Relaxed structures: ZrGaAl

One point defect at a time was put into ZrGaAl: Zr-on-Ga antisite; Al-on-Zr antisite; Zr interstitial. The perfect cell has 24 atoms. Its lattice was held, and the atoms relaxed.

ZrGaAl (Pnma), relaxed in r2SCAN:
{"group": "Pnma", "cell": {"a": 6.648, "b": 4.02, "c": 7.908}, "sites": [["Al", "4c", 0.1756, 0.75, 0.5768], ["Ga", "4c", 0.2189, 0.25, 0.3876], ["Zr", "4c", 0.0114, 0.75, 0.1776]]}

ZrGaAl (Pnma), relaxed in PBEsol:
{"group": "Pnma", "cell": {"a": 6.602, "b": 3.992, "c": 7.884}, "sites": [["Al", "4c", 0.1754, 0.75, 0.5767], ["Ga", "4c", 0.2205, 0.25, 0.3869], ["Zr", "4c", 0.0119, 0.75, 0.1774]]}

A neutral Zr-on-Ga antisite in ZrGaAl (Pnma), 24-atom cell, relaxed in r2SCAN:
24
Lattice="-6.6483 4.0195 0 6.6483 4.0195 0 0 4.0195 -7.9076" pbc="T T T"
Al -2.238 9.044 -7.396
Al 4.49 9.044 -7.322
Ga 1.801 5.024 -7.082
Ga 1.863 9.044 -7.01
Zr -0.054 7.021 -6.492
Zr -0.054 11.067 -6.492
Zr -3.398 7.012 -5.395
Zr 3.251 7.057 -5.395
Ga -1.44 5.024 -4.862
Zr -1.393 9.044 -4.85
Al 1.218 5.024 -4.573
Al 1.339 9.044 -4.559
Al -1.203 3.131 -3.249
Al -1.203 6.918 -3.249
Ga 1.417 3.007 -3.076
Ga 1.417 7.041 -3.076
Zr -3.269 5.024 -2.46
Zr 3.414 5.024 -2.534
Zr 0.039 1.005 -1.483
Zr 0.082 5.024 -1.395
Ga -1.87 2.997 -0.858
Ga -1.87 7.052 -0.858
Al 2.155 3.03 -0.612
Al 2.155 7.019 -0.612

A neutral Zr-on-Ga antisite in ZrGaAl (Pnma), 24-atom cell, relaxed in PBEsol:
24
Lattice="-6.6023 3.9922 0 6.6023 3.9922 0 0 3.9922 -7.8843" pbc="T T T"
Al -2.263 8.982 -7.434
Al 4.426 8.982 -7.31
Ga 1.768 4.99 -7.032
Ga 1.798 8.982 -6.934
Zr -0.081 6.967 -6.472
Zr -0.081 10.998 -6.472
Zr -3.399 6.952 -5.371
Zr 3.203 7.021 -5.371
Ga -1.455 4.99 -4.854
Zr -1.457 8.982 -4.905
Al 1.193 4.99 -4.541
Al 1.249 8.982 -4.486
Al -1.135 3.082 -3.281
Al -1.135 6.898 -3.281
Ga 1.467 3.003 -3.019
Ga 1.467 6.977 -3.019
Zr -3.227 4.99 -2.469
Zr 3.42 4.99 -2.54
Zr 0.062 0.998 -1.479
Zr 0.092 4.99 -1.393
Ga -1.825 2.968 -0.895
Ga -1.825 7.013 -0.895
Al 2.17 3.024 -0.579
Al 2.17 6.957 -0.579

A neutral Al-on-Zr antisite in ZrGaAl (Pnma), 24-atom cell, relaxed in r2SCAN:
24
Lattice="-6.6483 4.0195 0 6.6483 4.0195 0 0 4.0195 -7.9076" pbc="T T T"
Al -2.176 9.044 -7.3
Al 4.442 9.044 -7.319
Ga 1.833 5.024 -6.987
Ga 1.826 9.044 -6.962
Zr -0.105 7.031 -6.493
Zr -0.105 11.057 -6.493
Zr 3.22 7.016 -5.351
Zr -3.428 7.052 -5.351
Ga -1.523 5.024 -4.894
Ga -1.422 9.044 -4.85
Al 1.082 5.024 -4.538
Al 1.161 9.044 -4.499
Al -1.118 3.059 -3.365
Al -1.118 6.989 -3.365
Ga 1.536 3.062 -3.023
Ga 1.536 6.987 -3.023
Al 3.453 5.024 -2.805
Zr -3.235 5.024 -2.533
Zr 0.07 1.005 -1.409
Zr 0.09 5.024 -1.385
Ga -1.88 3.018 -0.915
Ga -1.88 7.03 -0.915
Al -4.453 3.015 -0.559
Al 2.195 3.014 -0.559

A neutral Al-on-Zr antisite in ZrGaAl (Pnma), 24-atom cell, relaxed in PBEsol:
24
Lattice="-6.6023 3.9922 0 6.6023 3.9922 0 0 3.9922 -7.8843" pbc="T T T"
Al -2.167 8.982 -7.278
Al 4.405 8.982 -7.304
Ga 1.807 4.99 -6.956
Ga 1.804 8.982 -6.937
Zr -0.112 6.984 -6.478
Zr -0.112 10.981 -6.478
Zr -3.411 7.005 -5.336
Zr 3.192 6.967 -5.336
Ga -1.529 4.99 -4.893
Ga -1.422 8.982 -4.841
Al 1.062 4.99 -4.526
Al 1.151 8.982 -4.486
Al -1.101 3.047 -3.36
Al -1.101 6.934 -3.36
Ga 1.54 3.043 -3.01
Ga 1.54 6.937 -3.01
Al 3.449 4.99 -2.756
Zr -3.21 4.99 -2.53
Zr 0.074 0.998 -1.406
Zr 0.095 4.99 -1.379
Ga -1.854 3.004 -0.92
Ga -1.854 6.977 -0.92
Al -4.424 3.001 -0.555
Al 2.178 2.988 -0.555

A neutral Zr interstitial in ZrGaAl (Pnma), 24-atom cell, relaxed in r2SCAN:
25
Lattice="-6.6483 4.0195 0 6.6483 4.0195 0 0 4.0195 -7.9076" pbc="T T T"
Al -2.46 9.044 -7.671
Al 4.25 9.044 -7.461
Ga 1.797 9.044 -6.999
Ga 1.801 5.024 -6.671
Zr -0.142 7.065 -6.364
Zr -0.142 11.023 -6.364
Ga -1.757 9.044 -5.495
Ga -1.685 5.024 -5.245
Zr 3.141 6.981 -5.211
Zr -3.507 7.087 -5.211
Al 1.347 9.044 -4.629
Al 0.97 5.024 -4.341
Al -1.227 3.58 -3.417
Al -1.227 6.469 -3.417
Zr -0.886 9.044 -3.266
Ga 1.252 2.935 -2.938
Ga 1.252 7.114 -2.938
Zr -3.424 5.024 -2.431
Zr 3.082 5.024 -2.332
Zr 0.068 5.024 -1.248
Ga -1.834 2.948 -1.038
Ga -1.834 7.101 -1.038
Zr 0.139 1.005 -0.874
Al 2.213 2.957 -0.422
Al -4.435 3.072 -0.422

A neutral Zr interstitial in ZrGaAl (Pnma), 24-atom cell, relaxed in PBEsol:
25
Lattice="-6.6023 3.9922 0 6.6023 3.9922 0 0 3.9922 -7.8843" pbc="T T T"
Al -2.407 8.982 -7.623
Al 4.2 8.982 -7.457
Ga 1.763 8.982 -6.977
Ga 1.802 4.99 -6.648
Zr -0.148 7.025 -6.362
Zr -0.148 10.94 -6.362
Ga -1.748 8.982 -5.424
Ga -1.66 4.99 -5.26
Zr 3.111 6.947 -5.202
Zr -3.491 7.026 -5.202
Al 1.326 8.982 -4.615
Al 0.964 4.99 -4.336
Al -1.237 3.553 -3.424
Al -1.237 6.428 -3.424
Zr -0.859 8.982 -3.2
Ga 1.249 2.917 -2.92
Ga 1.249 7.063 -2.92
Zr -3.405 4.99 -2.41
Zr 3.067 4.99 -2.341
Zr 0.069 4.99 -1.26
Ga -1.811 2.931 -1.041
Ga -1.811 7.049 -1.041
Zr 0.142 0.998 -0.847
Al 2.198 2.941 -0.427
Al -4.404 3.047 -0.427
